Relaxed point defects in Se3Ca4Sb2Cl2 (R-3m)

Each is one defect in a periodic cell, named by the atoms that it adds and removes. Nearby atoms may have rearranged, and its site needn't be the most stable one. Unless it was free, the lattice is the bulk crystal's, which may come from another functional.

Cl in place of one Sb atom (Ca28Cl15Sb13Se21, charge +1, atomic moments summing to 0.4 μB), loosely relaxed in r2SCAN+rVV10:
77
Lattice="-8.2876 -7.1773 0 2.0719 -10.766 0 -4.1438 -2.3924 21.0449" pbc="T T T"
Ca -6.2 -15.562 1.717
Ca -4.127 -11.972 1.711
Ca 0.02 -11.969 1.712
Ca -6.197 -8.384 1.713
Ca -2.051 -8.386 1.716
Ca -4.125 -4.796 1.715
Ca 0.018 -4.795 1.711
Se -2.049 -13.165 3.445
Se -6.198 -13.166 3.459
Se -8.261 -9.578 3.452
Se -4.119 -9.583 3.457
Se 0.019 -9.579 3.462
Se -6.198 -5.995 3.45
Se -2.044 -5.998 3.452
Ca -4.119 -14.366 5.163
Ca -6.188 -10.775 5.179
Ca -2.05 -10.788 5.174
Ca -8.269 -7.183 5.174
Ca -4.12 -7.196 5.164
Ca 0.025 -7.18 5.179
Ca -2.036 -3.593 5.151
Cl -4.092 -4.796 6.502
Cl -6.191 -15.554 6.573
Cl -8.271 -11.953 6.593
Cl -4.121 -11.983 6.573
Cl 0.021 -11.98 6.58
Cl -6.201 -8.379 6.566
Cl -2.034 -8.4 6.604
Sb -5.787 -5.624 9.603
Sb -8.452 -16.716 9.671
Sb -4.304 -9.53 9.664
Sb -2.136 -13.258 9.801
Sb -6.253 -13.15 9.802
Sb -8.435 -9.743 9.796
Sb -2.108 -6.055 9.815
Cl -8.808 -7.355 10.999
Sb -2.232 -10.689 11.274
Sb -8.263 -14.428 11.422
Sb -6.274 -10.704 11.41
Sb -4.231 -7.185 11.385
Sb -4.188 -14.315 11.501
Sb -2.151 -3.648 11.481
Cl -6.215 -15.567 14.471
Cl -8.285 -11.972 14.463
Cl -4.141 -11.96 14.48
Cl -10.358 -8.381 14.452
Cl -6.229 -8.37 14.468
Cl -2.075 -8.376 14.477
Cl -4.145 -4.786 14.476
Ca -8.288 -16.759 15.861
Ca -10.355 -13.164 15.874
Ca -6.208 -13.171 15.871
Ca -2.063 -13.161 15.871
Ca -8.291 -9.575 15.864
Ca -4.149 -9.566 15.869
Ca -6.217 -5.988 15.874
Se -8.28 -14.364 17.578
Se -4.136 -14.362 17.583
Se -10.351 -10.772 17.583
Se -6.213 -10.772 17.579
Se -2.067 -10.772 17.579
Se -8.285 -7.187 17.581
Se -4.138 -7.182 17.583
Ca -10.348 -15.56 19.313
Ca -6.206 -15.559 19.313
Ca -8.276 -11.971 19.313
Ca -4.134 -11.969 19.311
Ca -10.349 -8.382 19.317
Ca -6.205 -8.382 19.316
Ca -4.134 -4.792 19.314
Se -8.275 -16.757 21.039
Se -10.344 -13.169 21.036
Se -6.2 -13.168 21.036
Se -12.418 -9.577 21.037
Se -8.271 -9.58 21.04
Se -4.128 -9.58 21.037
Se -6.202 -5.99 21.039

Sb in place of one Ca atom (Ca63Cl32Sb33Se48, charge +1), relaxed in r2SCAN+rVV10:
176
Lattice="-16.5753 0 0 -8.2876 -14.3546 0 -8.2876 4.7849 21.0449" pbc="T T T"
Se -18.65 -10.768 -0.001
Se -14.503 -10.768 -0.001
Se -16.577 -7.176 -0.001
Se -12.424 -7.174 0.003
Se -4.154 -7.173 0.003
Se -8.289 -7.129 0.036
Se -14.497 -3.588 -0.002
Se -10.318 -3.616 0.037
Se -6.26 -3.615 0.039
Se -12.43 -0.008 -0.002
Se -8.289 -0.011 0.003
Se -0.001 -0.001 0.002
Ca -20.719 -11.963 1.718
Ca -16.575 -11.96 1.714
Ca -12.432 -11.964 1.718
Ca -8.287 -11.966 1.724
Ca -18.644 -8.377 1.715
Ca -14.507 -8.378 1.715
Ca -10.372 -8.395 1.721
Ca -6.204 -8.394 1.72
Ca -16.576 -4.787 1.718
Ca -12.455 -4.788 1.72
Sb -8.289 -4.786 1.713
Ca -4.12 -4.787 1.72
Ca -14.505 -1.197 1.724
Ca -10.37 -1.178 1.72
Ca -6.204 -1.178 1.721
Ca -2.07 -1.197 1.724
Se -22.788 -13.159 3.44
Se -18.642 -13.164 3.442
Se -14.509 -13.164 3.442
Se -10.362 -13.159 3.441
Se -20.72 -9.566 3.442
Se -16.576 -9.572 3.439
Se -12.431 -9.566 3.442
Se -8.287 -9.561 3.44
Se -18.653 -5.986 3.442
Se -14.498 -5.986 3.442
Se -10.318 -5.959 3.402
Se -6.258 -5.957 3.403
Se -16.575 -2.398 3.441
Se -12.422 -2.4 3.44
Se -8.286 -2.443 3.404
Se -4.153 -2.4 3.44
Ca -22.79 -10.771 5.18
Ca -18.645 -10.767 5.178
Ca -14.504 -10.768 5.178
Ca -10.359 -10.772 5.18
Ca -20.692 -7.195 5.188
Ca -16.575 -7.182 5.178
Ca -12.459 -7.196 5.189
Ca -8.287 -7.193 5.195
Ca -18.644 -3.59 5.18
Ca -14.505 -3.59 5.18
Ca -10.37 -3.585 5.195
Ca -6.204 -3.584 5.196
Ca -16.574 -0.003 5.18
Ca -12.433 -0.001 5.179
Ca -8.287 0.03 5.188
Ca -4.141 -0.001 5.18
Cl -24.861 -11.962 6.526
Cl -20.716 -11.964 6.525
Cl -16.575 -11.957 6.536
Cl -12.432 -11.964 6.526
Cl -22.781 -8.362 6.516
Cl -18.641 -8.38 6.536
Cl -14.511 -8.381 6.537
Cl -10.369 -8.363 6.517
Cl -20.726 -4.804 6.517
Cl -16.575 -4.791 6.525
Cl -12.424 -4.804 6.517
Cl -8.288 -4.789 6.512
Cl -18.649 -1.201 6.526
Cl -14.499 -1.201 6.526
Cl -10.342 -1.197 6.517
Cl -6.233 -1.197 6.517
Sb -24.863 -9.566 9.719
Sb -20.721 -9.568 9.719
Sb -16.575 -9.569 9.72
Sb -12.429 -9.568 9.719
Sb -22.794 -5.978 9.725
Sb -18.649 -5.98 9.719
Sb -14.501 -5.979 9.718
Sb -10.358 -5.978 9.725
Sb -20.722 -2.394 9.719
Sb -16.575 -2.392 9.716
Sb -12.429 -2.393 9.719
Sb -8.289 -2.393 9.725
Sb -18.647 1.196 9.717
Sb -14.503 1.196 9.716
Sb -10.36 1.195 9.719
Sb -6.216 1.195 9.719
Sb -26.933 -10.768 11.324
Sb -22.792 -10.768 11.324
Sb -18.649 -10.768 11.323
Sb -14.501 -10.769 11.323
Sb -24.863 -7.179 11.33
Sb -20.72 -7.178 11.326
Sb -16.574 -7.176 11.323
Sb -12.43 -7.178 11.326
Sb -22.791 -3.588 11.33
Sb -18.647 -3.588 11.324
Sb -14.503 -3.588 11.324
Sb -10.361 -3.589 11.331
Sb -20.717 -0.003 11.323
Sb -16.575 -0.002 11.323
Sb -12.432 -0.002 11.324
Sb -8.287 -0.001 11.327
Cl -26.936 -8.373 14.516
Cl -22.795 -8.373 14.516
Cl -18.651 -8.371 14.509
Cl -14.504 -8.371 14.51
Cl -24.866 -4.783 14.514
Cl -20.722 -4.781 14.515
Cl -16.578 -4.782 14.514
Cl -12.435 -4.781 14.516
Cl -22.792 -1.195 14.516
Cl -18.651 -1.195 14.518
Cl -14.505 -1.195 14.518
Cl -10.364 -1.195 14.516
Cl -20.72 2.394 14.514
Cl -16.578 2.396 14.518
Cl -12.435 2.394 14.514
Cl -8.29 2.392 14.51
Ca -29.009 -9.567 15.86
Ca -24.865 -9.566 15.863
Ca -20.722 -9.567 15.859
Ca -16.577 -9.569 15.853
Ca -26.937 -5.98 15.862
Ca -22.795 -5.98 15.862
Ca -18.651 -5.982 15.859
Ca -14.505 -5.981 15.859
Ca -24.866 -2.393 15.863
Ca -20.724 -2.393 15.863
Ca -16.578 -2.392 15.859
Ca -12.432 -2.393 15.863
Ca -22.795 1.196 15.86
Ca -18.65 1.197 15.86
Ca -14.506 1.197 15.859
Ca -10.36 1.196 15.859
Se -29.009 -7.177 17.603
Se -24.865 -7.178 17.603
Se -20.721 -7.177 17.602
Se -16.577 -7.181 17.598
Se -26.938 -3.588 17.603
Se -22.792 -3.588 17.603
Se -18.644 -3.589 17.608
Se -14.511 -3.589 17.609
Se -24.865 0.001 17.602
Se -20.718 0.005 17.609
Se -16.577 0 17.613
Se -12.436 0.006 17.609
Se -22.796 3.591 17.599
Se -18.652 3.584 17.61
Se -14.502 3.584 17.609
Se -10.358 3.591 17.598
Ca -31.082 -8.374 19.318
Ca -26.936 -8.37 19.317
Ca -22.795 -8.37 19.317
Ca -18.649 -8.373 19.318
Ca -29.006 -4.785 19.317
Ca -24.865 -4.785 19.317
Ca -20.725 -4.785 19.317
Ca -16.577 -4.81 19.3
Ca -26.935 -1.199 19.317
Ca -22.795 -1.199 19.317
Ca -18.662 -1.204 19.299
Ca -14.493 -1.204 19.299
Ca -24.865 2.393 19.318
Ca -20.743 2.406 19.301
Ca -16.577 2.407 19.3
Ca -12.411 2.406 19.299
Se -18.643 -5.976 21.043
Se -14.51 -5.976 21.042
Se -10.369 1.197 21.042
Se -12.436 4.776 21.042

Cl in place of one Se atom (Ca64Cl33Sb32Se47, charge +1), relaxed in r2SCAN+rVV10:
176
Lattice="-16.5753 0 0 -8.2876 -14.3546 0 -8.2876 4.7849 21.0449" pbc="T T T"
Se -16.575 -14.353 -0.001
Se -10.342 -10.796 -0.001
Se -6.234 -10.796 -0.001
Se -12.432 -7.176 -0.001
Se -8.288 -7.181 0.001
Se -4.144 -7.176 -0.001
Se -14.521 -3.556 -0.001
Se -10.364 -3.585 0
Se -6.212 -3.585 0
Se -2.054 -3.556 -0.001
Se -12.468 0.001 -0.001
Se -4.107 0.001 -0.001
Cl 0 0.001 0
Ca -20.712 -11.958 1.724
Ca -16.574 -11.96 1.724
Ca -12.437 -11.958 1.724
Ca -18.644 -8.375 1.724
Ca -14.504 -8.375 1.724
Ca -10.362 -8.366 1.724
Ca -6.211 -8.366 1.724
Ca -16.574 -4.793 1.724
Ca -12.426 -4.791 1.723
Ca -8.286 -4.785 1.724
Ca -4.147 -4.792 1.724
Ca -10.351 -1.197 1.724
Ca -6.223 -1.197 1.724
Ca -8.287 -11.897 1.768
Ca -14.446 -1.229 1.768
Ca -2.128 -1.229 1.769
Se -22.807 -13.169 3.411
Se -18.651 -13.16 3.439
Se -14.498 -13.16 3.439
Se -10.341 -13.169 3.41
Se -20.721 -9.573 3.439
Se -16.574 -9.57 3.441
Se -12.427 -9.573 3.439
Se -8.287 -9.559 3.447
Se -18.645 -5.977 3.439
Se -14.503 -5.977 3.439
Se -10.357 -5.981 3.445
Se -6.216 -5.981 3.445
Se -16.574 -2.373 3.411
Se -12.421 -2.398 3.447
Se -8.287 -2.394 3.445
Se -4.152 -2.398 3.447
Ca -22.787 -10.763 5.182
Ca -18.645 -10.766 5.181
Ca -14.502 -10.767 5.181
Ca -10.36 -10.763 5.182
Ca -20.716 -7.179 5.182
Ca -16.573 -7.179 5.181
Ca -12.43 -7.179 5.182
Ca -8.286 -7.171 5.193
Ca -18.647 -3.594 5.182
Ca -14.499 -3.593 5.182
Ca -10.352 -3.593 5.193
Ca -6.22 -3.593 5.193
Ca -16.573 -0.001 5.182
Ca -12.425 -0.001 5.182
Ca -8.286 0 5.182
Ca -4.146 -0.001 5.182
Cl -24.861 -11.967 6.518
Cl -20.726 -11.969 6.521
Cl -16.573 -11.963 6.528
Cl -12.421 -11.969 6.521
Cl -22.789 -8.379 6.53
Cl -18.644 -8.376 6.528
Cl -14.502 -8.376 6.528
Cl -10.357 -8.379 6.53
Cl -20.714 -4.785 6.53
Cl -16.573 -4.777 6.521
Cl -12.433 -4.785 6.53
Cl -8.286 -4.786 6.546
Cl -18.642 -1.196 6.518
Cl -14.505 -1.196 6.518
Cl -10.361 -1.196 6.53
Cl -6.21 -1.196 6.53
Sb -24.863 -9.572 9.719
Sb -20.718 -9.571 9.718
Sb -16.575 -9.569 9.718
Sb -12.432 -9.57 9.719
Sb -22.789 -5.982 9.719
Sb -18.645 -5.981 9.718
Sb -14.505 -5.98 9.719
Sb -10.361 -5.981 9.72
Sb -20.718 -2.391 9.719
Sb -16.576 -2.39 9.719
Sb -12.434 -2.391 9.72
Sb -8.288 -2.39 9.721
Sb -18.647 1.196 9.718
Sb -14.505 1.196 9.719
Sb -10.361 1.198 9.718
Sb -6.215 1.198 9.719
Sb -26.935 -10.768 11.325
Sb -22.789 -10.768 11.325
Sb -18.646 -10.766 11.325
Sb -14.504 -10.765 11.325
Sb -24.862 -7.18 11.323
Sb -20.716 -7.179 11.323
Sb -16.575 -7.179 11.325
Sb -12.432 -7.178 11.324
Sb -22.789 -3.589 11.323
Sb -18.646 -3.589 11.325
Sb -14.505 -3.589 11.326
Sb -10.361 -3.588 11.325
Sb -20.718 0.001 11.325
Sb -16.575 0 11.326
Sb -12.432 0.002 11.325
Sb -8.287 0.002 11.324
Cl -26.94 -8.372 14.513
Cl -22.79 -8.372 14.513
Cl -18.646 -8.371 14.525
Cl -14.508 -8.371 14.525
Cl -24.864 -4.781 14.496
Cl -20.718 -4.783 14.513
Cl -16.578 -4.791 14.522
Cl -12.437 -4.783 14.513
Cl -22.793 -1.189 14.513
Cl -18.649 -1.192 14.515
Cl -14.507 -1.192 14.515
Cl -10.362 -1.189 14.513
Cl -20.73 2.401 14.522
Cl -16.577 2.395 14.515
Cl -12.425 2.401 14.522
Cl -8.29 2.4 14.525
Ca -26.93 -5.974 15.85
Ca -22.799 -5.975 15.85
Ca -29.004 -9.567 15.861
Ca -24.865 -9.568 15.861
Ca -20.725 -9.567 15.86
Ca -16.577 -9.567 15.861
Ca -18.651 -5.974 15.86
Ca -14.503 -5.974 15.86
Ca -24.865 -2.397 15.85
Ca -20.72 -2.389 15.86
Ca -16.578 -2.389 15.862
Ca -12.434 -2.389 15.861
Ca -22.791 1.195 15.861
Ca -18.649 1.199 15.862
Ca -14.506 1.199 15.862
Ca -10.364 1.195 15.861
Se -28.998 -7.169 17.595
Se -24.864 -7.173 17.597
Se -20.73 -7.169 17.596
Se -16.577 -7.195 17.632
Se -26.935 -3.587 17.598
Se -22.794 -3.587 17.597
Se -18.648 -3.591 17.604
Se -14.506 -3.591 17.604
Se -24.864 -0.009 17.596
Se -20.724 0.005 17.604
Se -16.577 0.002 17.601
Se -12.429 0.005 17.604
Se -22.81 3.601 17.632
Se -18.653 3.593 17.604
Se -14.5 3.593 17.604
Se -10.344 3.601 17.632
Ca -26.928 -8.37 19.319
Ca -22.8 -8.371 19.319
Ca -31.023 -8.338 19.273
Ca -18.705 -8.339 19.274
Ca -29.004 -4.776 19.319
Ca -24.865 -4.783 19.318
Ca -20.725 -4.776 19.319
Ca -16.577 -4.775 19.319
Ca -26.94 -1.202 19.319
Ca -22.789 -1.202 19.319
Ca -18.647 -1.193 19.318
Ca -14.507 -1.193 19.318
Ca -24.864 2.329 19.274
Ca -20.714 2.391 19.319
Ca -16.577 2.393 19.319
Ca -12.439 2.391 19.319
Se -26.939 -5.982 21.042
Se -22.787 -5.982 21.042
Se -24.863 -2.387 21.042

Sb in place of one Se atom (Ca64Cl32Sb33Se47, charge -1), relaxed in r2SCAN+rVV10:
176
Lattice="-16.5753 0 0 -8.2876 -14.3546 0 -8.2876 4.7849 21.0449" pbc="T T T"
Se -20.671 -14.353 0.001
Se -16.575 -14.353 0
Se -12.48 -14.352 -0.001
Sb -8.288 -14.353 -0.001
Se -10.383 -10.723 0
Se -6.192 -10.723 -0.001
Se -12.432 -7.175 0
Se -8.287 -7.171 0.002
Se -4.144 -7.175 0
Se -14.48 -3.628 -0.001
Se -10.356 -3.59 0.002
Se -6.221 -3.588 0.003
Se -2.097 -3.627 0.001
Ca -20.731 -11.968 1.716
Ca -16.573 -11.963 1.716
Ca -12.418 -11.968 1.716
Ca -18.649 -8.372 1.716
Ca -14.501 -8.371 1.716
Ca -10.36 -8.369 1.723
Ca -6.214 -8.37 1.723
Ca -16.575 -4.768 1.716
Ca -12.43 -4.786 1.723
Ca -8.287 -4.784 1.725
Ca -4.146 -4.786 1.723
Ca -10.356 -1.197 1.722
Ca -6.218 -1.195 1.723
Ca -8.287 -11.927 1.751
Ca -14.475 -1.212 1.752
Ca -2.102 -1.21 1.751
Se -18.642 -13.158 3.447
Se -14.506 -13.157 3.448
Se -20.716 -9.566 3.447
Se -16.575 -9.569 3.439
Se -12.433 -9.565 3.447
Se -18.649 -5.984 3.447
Se -14.502 -5.984 3.448
Se -22.765 -13.143 3.492
Se -10.384 -13.142 3.493
Se -8.288 -9.544 3.472
Se -10.357 -5.979 3.452
Se -6.218 -5.979 3.453
Se -16.576 -2.421 3.492
Se -12.409 -2.404 3.473
Se -8.287 -2.394 3.452
Se -4.166 -2.404 3.473
Ca -22.783 -10.767 5.19
Ca -18.645 -10.766 5.169
Ca -14.503 -10.764 5.169
Ca -10.366 -10.766 5.192
Ca -20.717 -7.179 5.173
Ca -16.575 -7.178 5.169
Ca -12.433 -7.177 5.174
Ca -8.287 -7.17 5.187
Ca -18.643 -3.594 5.191
Ca -14.507 -3.594 5.191
Ca -10.353 -3.591 5.188
Ca -6.221 -3.592 5.187
Ca -16.574 0.001 5.171
Ca -12.427 0.007 5.191
Ca -8.285 0.003 5.173
Ca -4.146 0.008 5.192
Cl -24.862 -11.958 6.55
Cl -16.574 -11.959 6.536
Cl -22.785 -8.365 6.545
Cl -18.644 -8.377 6.535
Cl -14.505 -8.375 6.536
Cl -10.365 -8.364 6.545
Cl -20.724 -4.796 6.546
Cl -12.425 -4.794 6.546
Cl -14.498 -1.199 6.55
Cl -10.346 -1.196 6.545
Cl -6.225 -1.197 6.546
Cl -20.697 -11.951 6.559
Cl -12.452 -11.95 6.56
Cl -16.575 -4.809 6.56
Cl -8.287 -4.785 6.556
Cl -18.65 -1.199 6.55
Sb -24.863 -9.567 9.714
Sb -20.719 -9.568 9.719
Sb -16.576 -9.57 9.719
Sb -12.433 -9.567 9.719
Sb -22.793 -5.981 9.718
Sb -18.65 -5.983 9.72
Sb -14.502 -5.983 9.719
Sb -10.359 -5.98 9.719
Sb -20.722 -2.394 9.714
Sb -16.576 -2.393 9.714
Sb -12.428 -2.394 9.714
Sb -8.288 -2.393 9.718
Sb -18.649 1.197 9.715
Sb -14.502 1.197 9.715
Sb -10.358 1.195 9.719
Sb -6.219 1.195 9.719
Sb -26.932 -10.764 11.326
Sb -22.793 -10.764 11.325
Sb -18.649 -10.766 11.33
Sb -14.502 -10.766 11.33
Sb -24.863 -7.176 11.326
Sb -20.722 -7.175 11.331
Sb -16.575 -7.175 11.331
Sb -12.429 -7.175 11.331
Sb -22.792 -3.589 11.325
Sb -18.648 -3.586 11.326
Sb -14.501 -3.586 11.325
Sb -10.358 -3.588 11.326
Sb -20.718 -0.002 11.325
Sb -16.574 0.001 11.326
Sb -12.432 -0.002 11.325
Sb -8.288 -0.002 11.33
Cl -26.926 -8.369 14.499
Cl -22.804 -8.37 14.499
Cl -18.653 -8.366 14.495
Cl -14.501 -8.367 14.494
Cl -24.864 -4.78 14.489
Cl -20.725 -4.772 14.498
Cl -16.576 -4.757 14.485
Cl -12.427 -4.77 14.499
Cl -22.787 -1.202 14.499
Cl -18.646 -1.191 14.509
Cl -14.507 -1.189 14.509
Cl -10.366 -1.201 14.499
Cl -20.699 2.384 14.485
Cl -16.577 2.393 14.509
Cl -12.454 2.384 14.485
Cl -8.289 2.392 14.495
Ca -29.005 -9.574 15.853
Ca -24.866 -9.569 15.871
Ca -20.724 -9.573 15.854
Ca -16.577 -9.566 15.874
Ca -26.931 -5.974 15.857
Ca -22.798 -5.975 15.857
Ca -18.644 -5.972 15.854
Ca -14.508 -5.972 15.854
Ca -24.864 -2.396 15.857
Ca -20.718 -2.389 15.871
Ca -16.576 -2.388 15.875
Ca -12.434 -2.387 15.871
Ca -22.785 1.2 15.853
Ca -18.648 1.198 15.875
Ca -14.506 1.2 15.876
Ca -10.368 1.2 15.854
Se -28.985 -7.162 17.572
Se -24.864 -7.172 17.592
Se -20.742 -7.162 17.572
Se -16.575 -7.145 17.552
Se -26.933 -3.586 17.592
Se -22.794 -3.587 17.593
Se -18.649 -3.582 17.597
Se -14.502 -3.582 17.597
Se -24.863 -0.023 17.572
Se -20.718 -0.001 17.597
Se -16.576 0.003 17.606
Se -12.435 0 17.597
Se -22.767 3.577 17.552
Se -18.645 3.591 17.597
Se -14.509 3.592 17.597
Se -10.385 3.577 17.552
Ca -31.049 -8.356 19.293
Ca -26.933 -8.371 19.321
Ca -22.795 -8.369 19.322
Ca -18.676 -8.354 19.293
Ca -29.005 -4.78 19.322
Ca -24.864 -4.782 19.32
Ca -20.721 -4.78 19.322
Ca -16.576 -4.797 19.329
Ca -26.937 -1.195 19.322
Ca -22.792 -1.197 19.322
Ca -18.65 -1.195 19.328
Ca -14.502 -1.194 19.328
Ca -24.864 2.361 19.293
Ca -20.733 2.403 19.329
Ca -16.578 2.397 19.328
Ca -12.42 2.403 19.328
Se -26.93 -5.977 21.042
Se -22.795 -5.976 21.042
Se -24.864 -2.395 21.042
